Relaxed structures: Fm-3m RbBr(110) on P42/mnm SnO2(110)

2 cells of RbBr(110) on 3 of SnO2(110), with [001] along [1-10]; the film is strained by −0.9% and −2.0% in the plane and +0.9% along its normal. The learned potential PET-MAD placed the film on the substrate, for up to three pairs of terminations. DFT then relaxed up to 6 Å on each side of the interface, with the rest of the substrate held and the rest of the film rigid, and the same atoms of each slab alone.

The interface (16 Br, 72 O, 16 Rb and 36 Sn atoms), relaxed in r2SCAN+rVV10:
140
Lattice="0 6.7203 0 -9.6145 0 0 0 0 51.84" pbc="T T F"
O -6.411 0 6.656
O -3.206 0 6.656
O -0.001 0 6.656
O -8.012 2.111 7.829
O -4.807 2.111 7.829
O -1.602 2.111 7.829
O -8.013 4.6 7.826
O -4.808 4.6 7.826
O -1.603 4.6 7.826
Sn -8.012 6.716 7.821
Sn -4.808 6.716 7.821
Sn -1.603 6.716 7.821
Sn -6.411 3.356 8.091
Sn -3.206 3.356 8.091
Sn -0.001 3.356 8.091
O -9.613 6.716 9.268
O -6.408 6.716 9.268
O -3.203 6.716 9.268
O -6.41 3.359 10.084
O -3.205 3.359 10.084
O -0.001 3.359 10.084
Sn -6.41 6.718 11.315
Sn -3.205 6.718 11.315
Sn 0 6.718 11.315
O -8.012 1.313 11.362
O -4.807 1.313 11.362
O -1.602 1.313 11.362
Sn -8.012 3.358 11.404
Sn -4.808 3.358 11.404
Sn -1.603 3.358 11.404
O -8.012 5.403 11.363
O -4.807 5.403 11.363
O -1.603 5.403 11.363
O -6.41 3.36 12.661
O -3.205 3.36 12.661
O 0 3.36 12.661
O -6.41 0 13.409
O -3.205 0 13.409
O 0 0 13.409
Sn -8.012 0 14.715
Sn -4.807 0 14.715
Sn -1.602 0 14.715
O -8.012 2.054 14.715
O -4.807 2.054 14.715
O -1.602 2.054 14.715
Sn -6.41 3.36 14.715
Sn -3.205 3.36 14.715
Sn 0 3.36 14.715
O -8.012 4.666 14.715
O -4.807 4.666 14.715
O -1.602 4.666 14.715
O -6.41 0 16.021
O -3.205 0 16.021
O 0 0 16.021
O -6.41 3.36 16.769
O -3.205 3.36 16.769
O 0 3.36 16.769
Sn -6.41 0 18.075
Sn -3.205 0 18.075
Sn 0 0 18.075
O -8.012 1.306 18.075
O -4.807 1.306 18.075
O -1.602 1.306 18.075
Sn -8.012 3.36 18.075
Sn -4.807 3.36 18.075
Sn -1.602 3.36 18.075
O -8.012 5.414 18.075
O -4.807 5.414 18.075
O -1.602 5.414 18.075
O -6.41 3.36 19.381
O -3.205 3.36 19.381
O 0 3.36 19.381
O -6.41 0 20.129
O -3.205 0 20.129
O 0 0 20.129
Sn -8.027 0.001 21.397
Sn -4.792 0.001 21.398
O -8.011 2.049 21.423
O -4.809 2.049 21.424
O -1.602 2.046 21.423
Sn -6.41 3.361 21.44
Sn -3.205 3.361 21.447
Sn 0 3.361 21.448
O -8.011 4.673 21.421
O -4.809 4.673 21.422
O -1.603 4.676 21.421
Sn -1.602 0.001 21.451
O -6.41 0 22.671
O -9.606 0.001 22.768
O -3.213 0 22.768
O -9.61 3.364 23.477
O -6.411 3.365 23.484
O -3.209 3.364 23.476
Sn -6.41 0.003 24.637
Sn -9.607 0.004 24.826
Sn -3.214 0.004 24.826
O -4.841 1.274 24.85
O -7.979 1.273 24.856
O -1.603 1.271 24.91
Sn -7.996 3.364 24.86
Sn -4.823 3.364 24.855
Sn -1.603 3.364 24.859
O -7.979 5.454 24.861
O -4.841 5.454 24.857
O -1.603 5.457 24.915
O -9.608 3.363 26.052
O -6.408 3.364 26.139
O -3.213 3.364 26.052
Br -9.182 0.012 27.663
Br -3.653 0.018 27.651
Rb -8.692 3.376 28.408
Rb -4.239 3.383 28.374
Rb -6.446 0.041 30.419
Rb -1.638 0.031 30.441
Br -1.657 3.392 30.648
Br -6.452 3.403 30.813
Br -8.857 0.042 33.025
Br -4.05 0.042 33.025
Rb -8.857 3.402 33.025
Rb -4.05 3.402 33.025
Rb -6.454 0.042 35.471
Rb -1.646 0.042 35.471
Br -6.454 3.402 35.471
Br -1.646 3.402 35.471
Br -8.857 0.042 37.917
Br -4.05 0.042 37.917
Rb -8.857 3.402 37.917
Rb -4.05 3.402 37.917
Rb -6.454 0.042 40.363
Rb -1.646 0.042 40.363
Br -6.454 3.402 40.363
Br -1.646 3.402 40.363
Br -8.863 0.046 42.849
Br -4.056 0.046 42.849
Rb -8.85 3.404 42.842
Rb -4.043 3.404 42.842
Rb -6.463 0.038 45.19
Rb -1.655 0.038 45.19
Br -6.438 3.399 45.201
Br -1.631 3.399 45.201

The strained slab of Fm-3m RbBr(110) alone (16 Br and 16 Rb atoms), relaxed in r2SCAN+rVV10:
32
Lattice="0 6.7203 0 -9.6145 0 0 0 0 30.24" pbc="T T F"
Br -4.029 0.178 6.601
Rb -8.891 3.306 6.633
Rb -4.087 3.541 6.639
Br -8.831 6.679 6.603
Rb -6.431 0.058 8.977
Rb -1.626 0.069 8.966
Br -6.484 3.423 8.981
Br -1.671 3.429 8.981
Br -8.859 0.061 11.463
Br -4.052 0.061 11.463
Rb -8.859 3.421 11.463
Rb -4.052 3.421 11.463
Rb -6.456 0.061 13.909
Rb -1.648 0.061 13.909
Br -6.456 3.421 13.909
Br -1.648 3.421 13.909
Br -8.859 0.061 16.355
Br -4.052 0.061 16.355
Rb -8.859 3.421 16.355
Rb -4.052 3.421 16.355
Rb -6.456 0.061 18.801
Rb -1.648 0.061 18.801
Br -6.456 3.421 18.801
Br -1.648 3.421 18.801
Br -8.865 0.066 21.286
Br -4.058 0.066 21.286
Rb -8.852 3.424 21.28
Rb -4.045 3.424 21.28
Rb -6.465 0.058 23.628
Rb -1.657 0.058 23.628
Br -6.44 3.419 23.639
Br -1.633 3.419 23.639
